Relaxed point defects in Zr4ON (I41md)

Each is one defect in a periodic cell, named by the atoms that it adds and removes. Nearby atoms may have rearranged, and its site needn't be the most stable one. Unless it was free, the lattice is the bulk crystal's, which may come from another functional.

One interstitial He atom (HeN2O2Zr8), relaxed in r2SCAN with the lattice free:
13
Lattice="4.0458 -4.0199 3.2667 3.7256 3.707 3.274 -3.726 -3.7008 3.268" pbc="T T T"
Zr -0.126 -1.489 3.155
N 0.199 -3.768 3.272
Zr 3.586 2.233 3.347
Zr -1.409 -4.151 4.857
N 4.093 -3.921 4.875
Zr 1.824 -3.58 4.855
He -0.969 -2.181 4.89
Zr 2.341 -0.313 4.906
Zr 5.505 0.142 4.903
Zr 0.566 -6.074 6.524
O 0.204 -3.763 6.481
Zr 4.293 -2.357 6.501
O 4.052 -3.99 8.151
